Relaxed surfaces of Li4Ta2BiSbO12 (Pc)

Miller indices refer to the conventional cell with roughly a = 15.0 Å, b = 5.2 Å, c = 5.5 Å, beta = 94.8°. A slab's termination, or an adsorbate's site, needn't be the most stable one. Unless it was free, the lattice is the bulk crystal's, which may come from another functional.

A (010) slab (4 Bi, 16 Li, 48 O, 4 Sb and 8 Ta atoms), relaxed in r2SCAN+rVV10:
80
Lattice="5.4771 0 0 -1.2746 15.0049 0 0 0 24.6359" pbc="T T F"
O 3.594 8.166 7.159
O 4.272 0.564 7.5
O 0.594 3.51 7.661
O 2.682 5.397 7.704
O -0.095 11.117 7.671
O 1.768 13.105 7.861
Li 4.869 5.05 8.017
Li -0.014 1.81 8.239
Li 4.242 9.68 8.211
Li 4.317 12.847 8.194
Bi 2.237 7.391 8.315
Ta 1.697 14.924 8.527
Sb 2.156 3.745 8.667
Ta 1.406 11.327 8.66
O 2.352 1.816 8.994
O 0.33 6.877 8.984
O 1.886 9.47 8.959
O -0.29 14.514 9.269
O 3.371 11.698 9.434
O 3.944 4.143 9.496
O 3.035 7.062 10.197
O 2.491 14.606 10.17
O 1.263 4.356 10.275
O 4.539 9.417 10.278
O 0.64 11.853 10.257
O 5.199 1.825 10.37
Bi -0.506 7.437 10.905
Li 2.415 9.064 10.947
Ta -1.065 14.971 10.936
Li 3.065 1.467 11.02
Ta 4.33 11.225 11.03
Sb 5.075 3.648 11.069
Li 2.714 5.357 11.118
Li 2.024 12.984 11.175
O 4.192 13.143 11.627
O 4.739 5.511 11.73
O 3.332 3.177 11.928
O 1.686 0.438 11.992
O 1.089 8.12 11.985
O 2.693 10.822 11.958
O 4.425 0.438 12.643
O 0.593 3.177 12.708
O 3.828 8.12 12.651
O -0.046 10.822 12.678
O 2.001 5.511 12.906
O 1.453 13.143 13.009
Li -0.024 5.357 13.517
Li -0.714 12.984 13.461
Li 0.326 1.467 13.616
Sb 2.336 3.648 13.567
Ta 1.591 11.225 13.606
Bi 2.232 7.437 13.731
Li -0.324 9.064 13.689
Ta 1.674 14.971 13.7
O 2.461 1.825 14.266
O 4.001 4.356 14.361
O 0.296 7.062 14.439
O 1.8 9.417 14.358
O 3.378 11.853 14.379
O -0.247 14.606 14.466
O 1.205 4.143 15.14
O 0.632 11.698 15.201
O 2.449 14.514 15.367
O 5.09 1.816 15.642
O 3.069 6.877 15.652
O 4.625 9.47 15.677
Sb 4.895 3.745 15.969
Ta 4.145 11.327 15.976
Ta -1.041 14.924 16.109
Bi -0.501 7.391 16.321
Li 2.724 1.81 16.397
Li 1.503 9.68 16.425
Li 1.578 12.847 16.442
Li 2.131 5.05 16.619
O -0.971 13.105 16.775
O -0.057 5.397 16.932
O 3.333 3.51 16.975
O 2.644 11.117 16.965
O 1.533 0.564 17.136
O 0.856 8.166 17.477

A (010) slab (6 Bi, 24 Li, 72 O, 6 Sb and 12 Ta atoms), relaxed in r2SCAN+rVV10 with the first 52 atoms held:
120
Lattice="5.4771 0 0 -1.2746 15.0049 0 0 0 29.7885" pbc="T T F"
O 4.183 13.156 11.666
O 4.814 5.508 11.785
O 3.342 3.249 11.932
O 1.54 0.516 12.033
O 0.99 8.226 11.987
O 2.718 10.911 11.961
O 4.278 0.516 12.603
O 3.729 8.226 12.649
O 0.604 3.249 12.704
O -0.021 10.911 12.675
O 2.075 5.508 12.851
O 1.444 13.156 12.97
Li 0.216 1.53 13.614
Sb 2.367 3.677 13.606
Li -0.088 5.195 13.625
Bi 2.089 7.448 13.606
Li -0.36 9.211 13.62
Ta 1.81 11.263 13.599
Li -0.711 12.86 13.591
Ta 1.479 14.98 13.617
O 2.388 1.857 14.287
O 0.165 7.019 14.343
O 1.716 9.45 14.305
O -0.349 14.602 14.529
O 3.936 4.314 14.641
O 3.332 11.821 14.606
O 1.198 4.314 15.147
O 0.594 11.821 15.183
O 2.39 14.602 15.259
O 2.903 7.019 15.446
O 5.127 1.857 15.501
O 4.454 9.45 15.483
Li 2.955 1.53 16.174
Sb 5.105 3.677 16.182
Li 2.65 5.195 16.164
Bi 4.827 7.448 16.183
Li 2.378 9.211 16.168
Ta -0.929 11.263 16.189
Li 2.027 12.86 16.197
Ta -1.26 14.98 16.171
O 4.183 13.156 16.818
O 4.814 5.508 16.937
O 3.342 3.249 17.085
O 0.99 8.226 17.139
O 2.718 10.911 17.113
O 1.54 0.516 17.186
O 4.278 0.516 17.755
O 3.729 8.226 17.802
O -0.021 10.911 17.828
O 0.604 3.249 17.856
O 2.075 5.508 18.004
O 1.444 13.156 18.123
O 3.531 8.193 7.193
O 4.225 0.593 7.529
O 0.571 3.532 7.64
O 2.65 5.435 7.705
O -0.034 11.068 7.675
O 1.674 13.147 7.853
Li 4.852 5.088 8.028
Li 4.286 9.66 8.241
Li -0.04 1.831 8.258
Li -1.03 12.844 8.252
Bi 2.183 7.415 8.361
Ta 1.637 14.952 8.538
Sb 2.141 3.766 8.636
Ta 1.468 11.34 8.652
O 2.306 1.845 9.002
O 0.265 6.922 9.018
O 1.884 9.483 9.032
O -0.354 14.549 9.304
O 3.397 11.736 9.434
O 3.922 4.188 9.506
O 1.254 4.373 10.24
O 2.965 7.043 10.246
O 0.668 11.897 10.233
O 2.412 14.606 10.187
O 4.514 9.443 10.299
O 5.155 1.853 10.351
Bi -0.597 7.445 10.956
Li 2.399 9.14 10.967
Ta -1.182 14.982 10.957
Li 3.005 1.519 11.061
Sb 5.09 3.669 11.055
Li 2.729 5.269 11.091
Ta 4.447 11.255 11.05
Li 2.082 12.936 11.159
Li -0.656 12.936 18.629
Li 0.266 1.519 18.727
Sb 2.352 3.669 18.733
Li -0.009 5.269 18.698
Ta 1.709 11.255 18.738
Bi 2.142 7.445 18.832
Li -0.339 9.14 18.822
Ta 1.557 14.982 18.832
O 2.417 1.853 19.437
O 3.993 4.373 19.549
O 0.226 7.043 19.543
O 1.776 9.443 19.489
O 3.406 11.897 19.556
O -0.326 14.606 19.602
O 1.184 4.188 20.282
O 0.659 11.736 20.354
O 2.385 14.549 20.484
O 5.045 1.845 20.787
O 3.003 6.922 20.771
O 4.623 9.483 20.757
Ta 4.206 11.34 21.137
Sb 4.88 3.766 21.152
Ta -1.101 14.952 21.251
Bi -0.556 7.415 21.427
Li 2.699 1.831 21.53
Li 1.547 9.66 21.548
Li 1.709 12.844 21.536
Li 2.113 5.088 21.76
O -1.065 13.147 21.935
O 3.309 3.532 22.148
O -0.088 5.435 22.084
O 2.705 11.068 22.113
O 1.486 0.593 22.259
O 0.793 8.193 22.595
